Relaxed structures: F-43m ZnTe(110) on P41212 TeO2(101)

5 cells of ZnTe(110) on 3 of TeO2(101), with [1-11] along [1-1-1]; the film is strained by +1.8% and −3.5% in the plane and +0.5% along its normal. The learned potential PET-MAD placed the film on the substrate, for up to three pairs of terminations. DFT then relaxed up to 6 Å on each side of the interface, with the rest of the substrate held and the rest of the film rigid, and the same atoms of each slab alone.

The interface (120 O, 105 Te and 45 Zn atoms), relaxed in r2SCAN+rVV10:
270
Lattice="4.7759 8.9761 0 -9.5518 8.9761 0 0 0 51.84" pbc="T T F"
O -5.683 9.208 6.555
O -0.908 9.208 6.555
O 3.868 9.208 6.555
Te -4.819 7.467 6.656
Te -0.043 7.467 6.656
Te -4.819 16.443 6.656
O -4.055 5.413 6.798
O 0.721 5.413 6.798
O -4.055 14.389 6.798
O -0.748 2.971 7.056
O -5.524 11.947 7.056
O -0.748 11.947 7.056
Te -6.876 10.672 7.385
Te -2.1 10.672 7.385
Te 2.676 10.672 7.385
O -6.179 6.709 7.735
O -1.404 6.709 7.735
O 3.372 6.709 7.735
O -8.517 8.15 8.144
O -3.741 8.15 8.144
O 1.035 8.15 8.144
Te -4.606 4.393 8.28
Te 0.17 4.393 8.28
Te -4.606 13.369 8.28
O -3.212 3.124 8.536
O 1.564 3.124 8.536
O -3.212 12.101 8.536
O -6.44 10.027 9.123
O -1.664 10.027 9.123
O 3.112 10.027 9.123
O -3.155 5.573 9.427
O 1.621 5.573 9.427
Te -7.28 7.318 9.418
Te -2.504 7.318 9.418
Te 2.272 7.318 9.418
O -3.155 14.549 9.427
Te -0.091 1.395 10.567
Te -4.866 10.371 10.567
Te -0.091 10.371 10.567
O -4.117 7.744 10.728
O 0.658 7.744 10.728
O -4.117 16.72 10.728
O -0.646 3.183 10.779
O -5.422 12.16 10.779
O -0.646 12.16 10.779
O -5.924 5.796 11.286
O -1.148 5.796 11.286
O -5.924 14.772 11.286
Te -2.279 4.29 11.588
Te -7.055 13.266 11.588
Te -2.279 13.266 11.588
O -6.008 9.484 11.791
O -1.233 9.484 11.791
O 3.543 9.484 11.791
O -8.396 10.836 12.211
O -3.62 10.836 12.211
O 1.155 10.836 12.211
Te -4.667 7.053 12.414
Te 0.109 7.053 12.414
Te -4.667 16.029 12.414
O -3.543 5.567 12.701
O 1.233 5.567 12.701
O -3.543 14.544 12.701
O -7.82 8.14 13.225
O -3.044 8.14 13.225
O 1.731 8.14 13.225
O -1.731 3.693 13.29
O -6.507 12.669 13.29
O -1.731 12.669 13.29
Te -7.273 9.933 13.425
Te -2.497 9.933 13.425
Te 2.279 9.933 13.425
Te -0.109 3.952 14.621
Te -4.885 12.928 14.621
Te -0.109 12.928 14.621
O -5.432 5.744 14.821
O -0.656 5.744 14.821
O -8.895 10.191 14.756
O -4.119 10.191 14.756
O 0.656 10.191 14.756
O -5.432 14.72 14.821
O -5.931 8.317 15.345
O -1.155 8.317 15.345
O 3.62 8.317 15.345
Te -7.055 6.831 15.632
Te -2.279 6.831 15.632
Te 2.497 6.831 15.632
O -1.233 3.049 15.835
O -6.008 12.025 15.835
O -1.233 12.025 15.835
O -3.62 4.401 16.255
O 1.155 4.401 16.255
O -3.62 13.377 16.255
Te 0.109 0.618 16.458
Te -4.667 9.594 16.458
Te 0.109 9.594 16.458
O -8.319 8.109 16.745
O -3.543 8.109 16.745
O 1.233 8.109 16.745
O -6.507 6.234 17.334
O -1.731 6.234 17.334
O 3.044 6.234 17.334
O -7.82 10.681 17.268
O -3.045 10.681 17.268
O 1.731 10.681 17.268
Te -2.497 3.498 17.469
Te -7.273 12.474 17.469
Te -2.497 12.474 17.469
Te -4.885 6.493 18.665
Te -0.109 6.493 18.665
Te -4.885 15.469 18.665
O 0.656 3.756 18.8
O -4.119 12.732 18.8
O 0.656 12.732 18.8
O -5.432 8.285 18.865
O -0.656 8.285 18.865
O 4.119 8.285 18.865
O -1.155 1.882 19.388
O -5.931 10.858 19.388
O -1.155 10.858 19.388
Te -7.055 9.372 19.675
Te -2.279 9.372 19.675
Te 2.497 9.372 19.675
O -1.233 5.59 19.879
O -6.008 14.566 19.879
O -1.233 14.566 19.879
O -3.62 6.942 20.298
O 1.155 6.942 20.298
O -3.62 15.918 20.298
Te 0.106 3.173 20.519
Te -4.641 12.116 20.523
Te 0.097 12.137 20.507
O -3.515 10.624 20.798
O 1.219 10.648 20.826
O -8.299 10.666 20.806
O -3.068 4.272 21.318
O 3.029 8.648 21.335
O -1.705 8.712 21.343
O 1.713 4.314 21.355
O -6.504 8.727 21.384
O -3.064 13.249 21.399
Te -2.467 6.051 21.506
Te 2.323 6.087 21.502
Te -2.498 15.04 21.532
O -0.867 1.867 22.541
Te -0.158 9.051 22.715
Te 4.616 9.11 22.653
Te -4.931 9.015 22.817
O -5.368 10.811 22.791
O -4.067 15.523 22.915
O -3.996 6.343 23.037
O 0.857 6.488 23.029
O -0.952 10.688 23.09
O -0.979 4.281 23.465
O -5.447 13.255 23.502
O -0.848 13.309 23.583
Te -2.279 2.965 23.664
O -1.329 7.88 23.701
Te -6.913 12.037 23.697
O 3.374 8.338 23.908
O -6.244 8.337 24.106
O -8.584 9.92 24.21
Te -2.256 12.168 24.15
O -3.71 9.404 24.506
O 0.853 9.398 24.562
Te -4.688 14.827 24.58
Te -4.437 5.613 24.726
Te 0.329 5.755 24.691
O 1.758 4.516 24.797
O -3.106 13.878 24.964
O -3.22 4.22 25.059
O -1.676 1.913 25.157
O -6.45 11.123 25.269
Te -2.245 8.566 25.369
Te 2.397 9.044 25.541
Te -7.382 9.2 25.476
O -2.916 6.839 25.604
O -3.824 16.613 25.683
O -1.646 11.684 25.823
O 1.394 6.956 25.895
Te 0.276 3.544 27.577
Zn 1.577 5.894 27.644
Zn -1.534 11.408 27.738
Te -5.489 14.086 27.705
Zn -4.037 16.2 27.736
Te -6.236 6.869 27.818
Te 1.028 10.716 27.823
Zn -2.183 3.749 28.151
Te -2.865 9.186 28.223
Zn -5.373 9.08 28.623
Te 4.544 8.929 29.715
Zn 0.773 2.384 29.869
Te 0.743 7.134 29.869
Zn 1.931 9.445 29.936
Te -3.088 5.362 29.995
Te -2.183 12.607 29.992
Zn -4.764 13.121 29.996
Zn -5.668 5.862 30.133
Zn -1.807 7.626 30.055
Te -6.173 10.905 30.15
Zn -4.345 16.741 32.022
Te 0.186 3.585 32.138
Zn 1.426 5.881 32.098
Te 1.184 10.739 32.118
Zn -1.409 11.252 32.123
Te -5.525 14.411 32.148
Zn -2.38 4.067 32.165
Te -6.513 7.215 32.18
Te -2.655 8.967 32.165
Zn -5.249 9.478 32.166
Zn 0.963 2.294 34.294
Te -3.132 5.388 34.293
Zn -5.724 5.885 34.294
Te 0.688 7.184 34.293
Zn -1.903 7.68 34.294
Te 4.509 8.979 34.293
Zn 1.918 9.475 34.294
Te -5.998 10.774 34.293
Te -2.177 12.569 34.293
Zn -4.768 13.066 34.294
Te 0.211 3.593 36.454
Zn -2.38 4.09 36.455
Zn 1.44 5.885 36.455
Te -6.476 7.184 36.454
Te -2.655 8.979 36.454
Zn -5.246 9.475 36.455
Te 1.166 10.774 36.454
Zn -1.425 11.27 36.455
Te -5.52 14.364 36.454
Zn -4.291 16.656 36.455
Zn 0.963 2.294 38.617
Te -3.132 5.388 38.616
Zn -5.724 5.885 38.617
Te 0.688 7.184 38.616
Zn -1.903 7.68 38.617
Te 4.509 8.979 38.616
Zn 1.918 9.475 38.617
Te -5.998 10.774 38.616
Te -2.177 12.569 38.616
Zn -4.768 13.066 38.617
Zn -2.372 4.08 40.745
Zn 1.449 5.875 40.745
Zn -5.237 9.466 40.745
Zn -1.416 11.261 40.745
Zn -4.282 16.647 40.745
Te 0.221 3.58 40.791
Te -6.466 7.17 40.791
Te -2.645 8.966 40.791
Te 1.176 10.761 40.791
Te -5.51 14.351 40.791
Te -3.131 5.399 42.896
Te 0.69 7.194 42.896
Te 4.511 8.989 42.896
Te -5.996 10.784 42.896
Te -2.175 12.579 42.896
Zn 0.956 2.315 43.015
Zn -5.73 5.905 43.015
Zn -1.909 7.7 43.015
Zn 1.912 9.496 43.015
Zn -4.775 13.086 43.015
Zn -2.144 3.68 44.538
Zn 1.676 5.475 44.538
Zn -5.01 9.065 44.538
Zn -1.189 10.861 44.538
Zn -4.055 16.246 44.538
Te 0.299 3.453 45.288
Te -6.387 7.044 45.288
Te -2.566 8.839 45.288
Te 1.254 10.634 45.288
Te -5.432 14.225 45.288

The strained slab of F-43m ZnTe(110) alone (45 Te and 45 Zn atoms), relaxed in r2SCAN+rVV10:
90
Lattice="4.7759 8.9761 0 -9.5518 8.9761 0 0 0 30.72" pbc="T T F"
Te 0.294 3.458 6.526
Te -6.392 7.051 6.527
Te -2.572 8.844 6.526
Te 1.25 10.639 6.526
Te -5.436 14.229 6.526
Zn -2.148 3.683 7.276
Zn 1.673 5.476 7.276
Zn -5.012 9.07 7.277
Zn -1.192 10.864 7.276
Zn -4.058 16.249 7.276
Zn 0.952 2.321 8.801
Zn -5.734 5.912 8.8
Zn -1.913 7.707 8.801
Zn 1.907 9.503 8.802
Zn -4.779 13.093 8.801
Te -3.134 5.404 8.92
Te 0.687 7.2 8.919
Te 4.507 8.994 8.919
Te -6 10.79 8.92
Te -2.179 12.585 8.919
Te 0.217 3.587 11.025
Te -6.47 7.178 11.024
Te -2.65 8.973 11.024
Te 1.171 10.769 11.025
Te -5.515 14.358 11.024
Zn -2.375 4.087 11.071
Zn 1.445 5.882 11.071
Zn -5.241 9.473 11.071
Zn -1.421 11.268 11.07
Zn -4.286 16.653 11.071
Zn 0.956 2.304 13.2
Te -3.139 5.398 13.199
Zn -5.73 5.895 13.2
Te 0.681 7.194 13.199
Zn -1.91 7.69 13.2
Te 4.502 8.989 13.199
Zn 1.911 9.485 13.2
Te -6.005 10.784 13.199
Te -2.184 12.579 13.199
Zn -4.775 13.076 13.2
Te 0.204 3.603 15.361
Zn -2.387 4.1 15.362
Zn 1.433 5.895 15.362
Te -6.482 7.194 15.361
Te -2.662 8.989 15.361
Zn -5.253 9.485 15.362
Te 1.159 10.784 15.361
Zn -1.432 11.28 15.362
Te -5.527 14.374 15.361
Zn -4.298 16.666 15.362
Zn 0.956 2.304 17.523
Te -3.139 5.398 17.523
Zn -5.73 5.895 17.523
Te 0.681 7.194 17.523
Zn -1.91 7.69 17.523
Te 4.502 8.989 17.523
Zn 1.911 9.485 17.523
Te -6.005 10.784 17.523
Te -2.184 12.579 17.523
Zn -4.775 13.076 17.523
Te 0.214 3.59 19.697
Zn -2.378 4.09 19.652
Zn 1.442 5.885 19.652
Te -6.472 7.18 19.697
Te -2.652 8.976 19.697
Zn -5.244 9.476 19.652
Te 1.169 10.771 19.697
Zn -1.423 11.271 19.652
Te -5.517 14.361 19.697
Zn -4.289 16.657 19.652
Te -3.137 5.409 21.802
Te 0.683 7.204 21.802
Te 4.504 8.999 21.802
Te -6.003 10.794 21.802
Te -2.182 12.589 21.802
Zn 0.95 2.325 21.922
Zn -5.737 5.915 21.922
Zn -1.916 7.71 21.922
Zn 1.905 9.506 21.922
Zn -4.781 13.096 21.922
Zn -2.151 3.69 23.445
Zn 1.669 5.485 23.445
Zn -5.017 9.075 23.445
Zn -1.196 10.871 23.445
Zn -4.061 16.256 23.445
Te 0.292 3.463 24.195
Te -6.394 7.054 24.195
Te -2.573 8.849 24.195
Te 1.247 10.644 24.195
Te -5.439 14.235 24.195
